Relaxed structures from a DFT study of Al in place of Zr paired with a vacancy of O at the 180° domain wall on (100) in polar orthorhombic (Pca21) ZrO2

They can include metastable forms and reference structures, such as a clean host or a free molecule. Learned potentials proposed many of the starting structures, and made any amorphous part.

The defect with the wall at one place (AlO127Zr63, charge +1), relaxed in r2SCAN+rVV10:
191
Lattice="5.0826 5.0604 0 -5.0826 5.0604 0 -0.0706 -0.079 42.0612" pbc="T T T"
Zr -4.973 4.968 0.163
Zr 0.11 4.968 0.163
O -2.787 5.822 0.606
O 2.296 5.822 0.606
O -1.237 3.432 1.26
O -1.237 8.492 1.26
O 1.302 3.619 1.369
O 1.302 8.679 1.369
O -0.457 0.78 1.957
O -0.457 5.841 1.956
Zr -2.423 4.915 2.456
Zr 2.659 4.915 2.457
Zr 0.069 2.572 2.788
Zr 0.069 7.633 2.788
O -3.103 6.656 3.265
O 1.979 6.656 3.265
O -1.184 3.944 3.872
O 3.899 3.944 3.872
O -3.729 3.925 4.022
O 1.353 3.925 4.022
O -0.603 1.568 4.559
O -0.603 6.629 4.559
Zr -2.468 2.547 5.082
Zr -2.468 7.608 5.082
Zr 0.07 4.902 5.418
Zr 0.07 9.963 5.418
O -3.16 5.893 5.939
O 1.922 5.893 5.939
O -1.201 3.521 6.486
O -1.201 8.582 6.486
O 1.338 3.526 6.669
O 1.338 8.586 6.669
O -0.635 0.825 7.199
O -0.635 5.886 7.199
Zr -2.481 4.891 7.722
Zr 2.602 4.891 7.722
Zr 0.053 7.598 8.05
Zr 0.053 2.537 8.05
O -3.191 6.592 8.591
O 1.892 6.592 8.592
O -1.22 3.896 9.121
O 3.863 3.896 9.121
O -3.76 3.898 9.316
O 1.323 3.898 9.315
O -0.656 1.528 9.838
O -0.656 6.588 9.838
Zr -2.502 2.514 10.36
Zr -2.502 7.574 10.36
Zr 0.034 4.875 10.686
Zr 0.034 9.935 10.687
O -3.209 5.87 11.24
O 1.871 5.872 11.241
O -1.235 3.501 11.76
O -1.235 8.562 11.757
O 1.303 3.495 11.959
O 1.304 8.556 11.96
O -0.679 0.804 12.482
O -0.68 5.861 12.483
Zr -2.517 4.865 12.998
Zr 2.566 4.864 12.998
Zr 0.018 2.509 13.324
Zr 0.019 7.566 13.324
O -3.237 6.559 13.885
O 1.85 6.558 13.89
O -1.256 3.861 14.403
O 3.829 3.859 14.393
O -3.795 3.869 14.604
O 1.287 3.876 14.605
O -0.7 1.493 15.13
O -0.695 6.551 15.13
Zr -2.538 2.486 15.638
Zr -2.538 7.545 15.636
Zr -0.003 4.841 15.968
Zr 0.003 9.905 15.957
O -3.244 5.841 16.532
O 1.821 5.86 16.555
O -1.272 3.477 17.044
O -1.267 8.544 17.017
O 1.265 3.458 17.239
O 1.27 8.523 17.251
O -0.715 0.777 17.784
O -0.72 5.833 17.799
Zr -2.556 4.845 18.283
Zr 2.54 4.831 18.268
Zr -0.023 2.473 18.609
Zr 0.003 7.534 18.601
O -3.303 6.52 19.192
O 1.797 6.497 19.259
O 3.813 3.797 19.622
O -1.279 3.834 19.685
O 1.284 3.854 19.835
O -3.804 3.834 19.869
O -0.791 1.511 20.498
O -0.679 6.55 20.517
Zr -2.525 7.526 20.95
Zr 2.451 7.564 20.979
Zr 0.061 4.79 21.138
Zr 0.023 9.907 21.211
O -3.156 5.742 21.73
O 1.723 5.846 21.945
O 3.682 3.723 22.195
O 1.179 3.311 22.392
O -1.345 3.756 22.356
O 1.109 8.355 22.567
O -0.252 0.675 23.096
Zr 2.696 4.938 23.525
Zr -2.634 4.952 23.54
O -1.316 6.464 23.696
Zr -0.116 2.579 23.826
Al 0.008 7.753 23.997
O 3.026 6.793 24.298
O 1.32 4.101 24.877
O -3.818 4.066 24.978
O -1.199 8.818 24.974
O -1.247 3.923 25.059
O 0.899 1.576 25.36
O 0.66 6.741 25.408
Zr -2.599 2.636 26.112
Zr 2.504 2.7 26.159
Zr -5.05 4.977 26.434
Zr 0.006 5.057 26.355
O -1.842 6.011 26.823
O 3.271 5.963 26.864
O 1.253 3.639 27.462
O 1.239 8.684 27.52
O -1.282 3.668 27.664
O -1.278 8.713 27.665
O 0.739 0.993 28.087
O 0.732 6.041 28.103
Zr -2.54 4.997 28.725
Zr 2.534 5.015 28.73
Zr -0.015 2.662 29.053
Zr 0 7.707 29.074
O -1.842 6.706 29.539
O 3.238 6.713 29.544
O -3.824 4.039 30.102
O 1.251 4.029 30.083
O -1.287 4.008 30.293
O 3.792 4.008 30.291
O 0.685 1.64 30.782
O 0.697 6.697 30.792
Zr -2.554 2.645 31.375
Zr 2.521 2.638 31.364
Zr -5.103 5.002 31.698
Zr -0.021 5 31.7
O -1.867 5.99 32.197
O 3.217 5.991 32.2
O 1.237 3.612 32.726
O 1.237 8.671 32.733
O -1.302 3.624 32.927
O -1.304 8.682 32.924
O 0.67 0.926 33.444
O 0.668 5.984 33.447
Zr -2.577 4.977 34.009
Zr 2.506 4.975 34.007
Zr -0.045 2.622 34.338
Zr -0.045 7.683 34.336
O -1.891 6.69 34.841
O 3.193 6.689 34.841
O -3.863 3.993 35.375
O 1.219 3.991 35.373
O -1.324 3.991 35.56
O 3.759 3.991 35.559
O 0.635 1.62 36.1
O 0.635 6.681 36.1
Zr -2.596 2.614 36.641
Zr 2.487 2.614 36.641
Zr -0.059 4.969 36.977
Zr -0.059 10.029 36.977
O -1.925 5.946 37.482
O 3.158 5.946 37.482
O 1.202 3.588 38.022
O 1.202 8.648 38.023
O -1.343 3.573 38.174
O -1.343 8.634 38.174
O 0.575 0.86 38.777
O 0.574 5.92 38.777
Zr -2.596 4.942 39.272
Zr 2.486 4.942 39.272
Zr -0.106 2.6 39.603
Zr -0.106 7.66 39.603
O -2.075 6.737 40.086
O 3.008 6.737 40.085
O -3.829 3.894 40.676
O 1.254 3.894 40.675
O -1.289 4.085 40.785
O 3.793 4.085 40.785
O 0.251 1.691 41.438
O 0.251 6.751 41.438
Zr -2.638 2.544 41.897
Zr 2.445 2.544 41.897

The defect with the wall at one place (AlO127Zr63, charge +1), relaxed in r2SCAN+rVV10:
191
Lattice="5.0826 5.0604 0 -5.0826 5.0604 0 -0.0706 -0.079 42.0612" pbc="T T T"
Zr -4.957 4.938 0.175
Zr 0.125 4.938 0.175
O -2.762 5.803 0.608
O 2.321 5.803 0.608
O -1.214 3.422 1.267
O -1.214 8.482 1.267
O 1.327 3.602 1.374
O 1.327 8.663 1.374
O -0.431 0.772 1.963
O -0.431 5.833 1.963
Zr -2.404 4.914 2.468
Zr 2.679 4.914 2.468
Zr 0.092 2.567 2.8
Zr 0.092 7.627 2.8
O -3.077 6.66 3.271
O 2.006 6.66 3.271
O -1.159 3.953 3.878
O 3.923 3.953 3.878
O -3.707 3.933 4.027
O 1.375 3.933 4.027
O -0.581 1.582 4.566
O -0.581 6.642 4.566
Zr -2.443 2.57 5.095
Zr -2.443 7.63 5.095
Zr 0.096 4.92 5.43
Zr 0.096 9.98 5.43
O -3.138 5.918 5.944
O 1.945 5.918 5.944
O -1.178 3.551 6.495
O -1.178 8.612 6.495
O 1.364 3.557 6.678
O 1.364 8.617 6.678
O -0.608 0.861 7.204
O -0.608 5.921 7.204
Zr -2.457 4.934 7.734
Zr 2.626 4.934 7.734
Zr 0.078 2.576 8.063
Zr 0.078 7.636 8.063
O -3.162 6.64 8.599
O 1.921 6.64 8.599
O -1.192 3.95 9.129
O 3.891 3.95 9.129
O -3.735 3.95 9.323
O 1.348 3.95 9.323
O -0.631 1.585 9.846
O -0.631 6.645 9.846
Zr -2.473 2.58 10.373
Zr -2.473 7.64 10.373
Zr 0.063 4.936 10.7
Zr 0.063 9.997 10.7
O -3.184 5.941 11.247
O 1.898 5.941 11.247
O -1.209 3.575 11.769
O -1.209 8.635 11.769
O 1.333 3.571 11.968
O 1.333 8.632 11.969
O -0.649 0.882 12.489
O -0.649 5.942 12.489
Zr -2.491 4.951 13.012
Zr 2.592 4.951 13.011
Zr 0.045 2.591 13.337
Zr 0.046 7.65 13.339
O -3.203 6.651 13.895
O 1.881 6.65 13.896
O -1.224 3.959 14.411
O 3.859 3.959 14.41
O -3.767 3.965 14.615
O 1.316 3.967 14.613
O -0.67 1.596 15.134
O -0.67 6.656 15.134
Zr -2.506 2.593 15.652
Zr 2.576 2.594 15.65
Zr 0.029 4.949 15.977
Zr 0.028 10.013 15.976
O -3.224 5.96 16.542
O 1.855 5.962 16.548
O -1.243 3.594 17.054
O -1.243 8.655 17.05
O 1.299 3.581 17.259
O 1.3 8.646 17.262
O -0.689 0.899 17.779
O -0.69 5.961 17.779
Zr -2.526 4.97 18.288
Zr 2.555 4.965 18.293
Zr 0.01 2.603 18.622
Zr 0.011 7.667 18.611
O -3.247 6.656 19.201
O 1.835 6.657 19.209
O -1.262 3.97 19.692
O 3.824 3.963 19.686
O -3.798 3.983 19.911
O 1.281 3.992 19.897
O -0.719 1.601 20.43
O -0.711 6.671 20.419
Zr -2.537 2.62 20.929
Zr 2.545 2.604 20.936
Zr -0.009 4.983 21.251
Zr -0.008 10.006 21.266
O -3.306 5.981 21.885
O 1.808 5.988 21.877
O -1.264 3.644 22.307
O -1.281 8.688 22.325
O 1.287 3.598 22.48
O 1.229 8.604 22.584
O -0.786 0.919 23.064
O -0.731 6.071 23.093
Zr 2.519 4.99 23.51
Zr -2.485 4.96 23.569
Al 0.063 7.611 23.596
Zr 0.093 2.571 23.848
O -3.235 6.648 24.535
O 1.429 6.685 24.554
O -1.124 3.869 24.915
O -0.971 8.498 24.932
O 1.41 4.008 25.021
O -3.554 4.187 25.215
O -0.661 1.481 25.615
Zr -2.486 2.536 26.088
Zr -2.445 7.666 26.14
Zr 0.048 9.866 26.375
Zr 0.195 4.894 26.506
O -1.567 5.998 26.745
O 2.277 5.714 26.855
O 1.291 3.361 27.549
O -1.21 3.571 27.605
O 1.289 8.334 27.574
O -1.235 8.79 27.656
O 0.812 0.805 27.991
O 0.416 5.706 28.418
Zr -2.489 4.851 28.715
Zr 2.431 4.907 28.793
Zr 0.036 2.494 29.064
Zr -0.028 7.588 29.086
O -1.952 6.63 29.508
O 3.264 6.592 29.464
O -3.799 3.947 30.102
O 1.253 3.883 30.162
O -1.266 3.875 30.27
O 3.804 3.86 30.312
O 0.665 1.51 30.782
O 0.709 6.619 30.83
Zr -2.545 2.549 31.373
Zr 2.523 2.523 31.389
Zr -0.007 4.889 31.712
Zr -0.013 9.931 31.704
O -1.859 5.864 32.183
O 3.21 5.877 32.173
O 1.26 8.564 32.745
O 1.247 3.502 32.753
O -1.288 3.519 32.922
O -1.291 8.581 32.936
O 0.676 0.825 33.442
O 0.666 5.877 33.459
Zr -2.561 4.885 34.016
Zr 2.52 4.888 34.015
Zr -0.025 2.529 34.347
Zr -0.028 7.59 34.349
O -1.884 6.607 34.839
O 3.2 6.607 34.837
O -3.848 3.915 35.382
O 1.236 3.915 35.385
O -1.305 3.909 35.56
O 3.777 3.91 35.564
O 0.65 1.546 36.104
O 0.65 6.609 36.109
Zr -2.581 2.548 36.65
Zr 2.502 2.548 36.651
Zr -0.044 4.897 36.987
Zr -0.045 9.958 36.987
O -1.91 5.881 37.482
O 3.173 5.881 37.482
O 1.221 3.527 38.03
O 1.221 8.588 38.029
O -1.327 3.515 38.179
O -1.327 8.575 38.181
O 0.586 0.805 38.78
O 0.585 5.864 38.781
Zr -2.579 4.897 39.282
Zr 2.504 4.897 39.282
Zr -0.087 2.55 39.614
Zr -0.087 7.61 39.613
O -2.065 6.696 40.088
O 3.018 6.696 40.088
O -3.812 3.859 40.683
O 1.271 3.859 40.684
O -1.27 4.046 40.788
O 3.812 4.046 40.789
O 0.26 1.659 41.447
O 0.259 6.72 41.447
Zr -2.613 2.523 41.907
Zr 2.47 2.523 41.907

The defect with the wall at one place (AlO127Zr63, charge +1), relaxed in r2SCAN+rVV10:
191
Lattice="5.0826 5.0604 0 -5.0826 5.0604 0 -0.0706 -0.079 42.0612" pbc="T T T"
Zr -4.978 4.964 0.169
Zr 0.104 4.963 0.169
O -2.788 5.823 0.606
O 2.295 5.823 0.606
O -1.236 3.437 1.261
O -1.236 8.497 1.261
O 1.304 3.62 1.37
O 1.304 8.681 1.37
O -0.455 0.786 1.959
O -0.455 5.846 1.959
Zr -2.422 4.923 2.461
Zr 2.661 4.923 2.461
Zr 0.073 2.578 2.792
Zr 0.073 7.638 2.792
O -3.097 6.667 3.266
O 1.986 6.666 3.266
O -1.177 3.957 3.872
O 3.906 3.957 3.872
O -3.723 3.937 4.02
O 1.36 3.937 4.02
O -0.595 1.582 4.56
O -0.595 6.643 4.56
Zr -2.458 2.565 5.086
Zr -2.458 7.626 5.086
Zr 0.082 4.918 5.42
Zr 0.082 9.979 5.42
O -3.148 5.91 5.938
O 1.934 5.91 5.937
O -1.188 3.541 6.486
O -1.188 8.601 6.486
O 1.353 3.546 6.667
O 1.353 8.607 6.667
O -0.618 0.847 7.197
O -0.618 5.907 7.197
Zr -2.464 4.915 7.724
Zr 2.618 4.915 7.723
Zr 0.071 2.56 8.052
Zr 0.071 7.62 8.051
O -3.169 6.62 8.589
O 1.914 6.62 8.588
O -1.198 3.927 9.119
O 3.885 3.927 9.119
O -3.738 3.927 9.31
O 1.344 3.927 9.31
O -0.633 1.559 9.836
O -0.632 6.619 9.836
Zr -2.477 2.548 10.359
Zr -2.477 7.61 10.36
Zr 0.061 4.909 10.686
Zr 0.061 9.969 10.686
O -3.182 5.906 11.236
O 1.9 5.906 11.235
O -1.207 3.537 11.757
O -1.206 8.598 11.756
O 1.334 3.533 11.952
O 1.334 8.594 11.953
O -0.647 0.841 12.477
O -0.648 5.901 12.477
Zr -2.487 4.905 12.996
Zr 2.597 4.906 12.997
Zr 0.049 2.55 13.319
Zr 0.052 7.609 13.323
O -3.202 6.6 13.883
O 1.888 6.606 13.879
O -1.22 3.909 14.398
O 3.865 3.91 14.394
O -3.758 3.916 14.6
O 1.322 3.916 14.594
O -0.659 1.547 15.118
O -0.662 6.6 15.116
Zr -2.498 2.536 15.636
Zr -2.501 7.593 15.629
Zr 0.034 4.891 15.958
Zr 0.044 9.967 15.96
O -3.209 5.901 16.54
O 1.865 5.896 16.52
O -1.228 3.528 17.043
O -1.228 8.594 17.023
O 1.313 3.507 17.236
O 1.315 8.586 17.242
O -0.679 0.837 17.762
O -0.682 5.896 17.756
Zr -2.502 4.89 18.285
Zr 2.571 4.885 18.257
Zr 0.028 2.539 18.616
Zr 0.017 7.606 18.574
O -3.242 6.558 19.225
O 1.84 6.587 19.153
O 3.841 3.889 19.648
O -1.239 3.887 19.694
O -3.777 3.914 19.897
O 1.31 3.916 19.862
O -0.685 1.519 20.421
O -0.69 6.602 20.377
Zr -2.55 2.471 20.869
Zr 2.565 2.555 20.909
Zr 0.06 4.967 21.251
Zr 0.006 9.914 21.254
O 1.921 5.822 21.777
O -3.217 5.921 22.015
O -1.299 8.659 22.232
O -1.297 3.538 22.318
O 1.269 3.45 22.486
O 1.231 8.397 22.526
O -0.553 5.948 23.039
O -0.594 0.816 23.068
Zr -2.514 4.702 23.463
Zr 2.659 4.778 23.545
Zr -0.075 2.597 23.808
Al 0.41 7.279 23.896
O 2.001 6.541 24.405
O -1.182 3.992 24.926
O 1.41 3.575 25.035
O -3.75 3.868 24.997
O 3.852 4.099 25.088
O -0.474 6.722 25.514
O -0.517 1.647 25.639
Zr -2.43 2.586 26.173
Zr -2.227 7.731 26.295
Zr -4.949 4.96 26.439
Zr 0.167 4.945 26.454
O -3 5.898 26.713
O 2.032 5.883 26.967
O -1.122 3.612 27.521
O -3.666 3.579 27.647
O -1.094 8.685 27.649
O 1.423 3.595 27.689
O -0.462 5.95 28.205
O -0.401 0.861 28.302
Zr -2.405 4.966 28.738
Zr 2.683 4.985 28.823
Zr 0.175 2.634 29.086
Zr 0.202 7.693 29.127
O -2.777 6.819 29.425
O 2.323 6.85 29.474
O -1.231 3.901 30.196
O -3.768 4.198 30.22
O 1.318 4.203 30.244
O 3.858 3.855 30.251
O 0.301 1.774 30.964
O 0.298 6.804 30.958
Zr -2.601 2.638 31.408
Zr 2.459 2.615 31.398
Zr -0.047 4.961 31.734
Zr -0.046 10.035 31.728
O -2.046 5.889 32.124
O 3.048 5.899 32.122
O 1.226 3.538 32.805
O 1.223 8.603 32.794
O -1.318 3.602 32.913
O -1.322 8.663 32.919
O 0.577 0.847 33.499
O 0.578 5.908 33.495
Zr -2.613 4.944 34.023
Zr 2.473 4.941 34.019
Zr -0.065 2.597 34.358
Zr -0.069 7.659 34.351
O -1.949 6.682 34.815
O 3.135 6.683 34.815
O -3.884 3.977 35.405
O 1.2 3.979 35.409
O -1.343 3.968 35.556
O 3.739 3.967 35.559
O 0.597 1.611 36.118
O 0.595 6.673 36.117
Zr -2.619 2.595 36.648
Zr 2.466 2.597 36.651
Zr -0.075 4.946 36.988
Zr -0.076 10.005 36.989
O -1.952 5.922 37.474
O 3.13 5.922 37.473
O 1.19 3.567 38.038
O 1.19 8.628 38.037
O -1.357 3.556 38.174
O -1.356 8.617 38.176
O 0.553 0.84 38.783
O 0.553 5.901 38.783
Zr -2.608 4.93 39.279
Zr 2.474 4.931 39.279
Zr -0.115 2.588 39.61
Zr -0.115 7.648 39.611
O -2.091 6.729 40.083
O 2.992 6.73 40.083
O -3.836 3.888 40.683
O 1.247 3.888 40.683
O -1.296 4.077 40.785
O 3.787 4.077 40.785
O 0.235 1.686 41.443
O 0.235 6.747 41.443
Zr -2.638 2.544 41.903
Zr 2.445 2.544 41.903
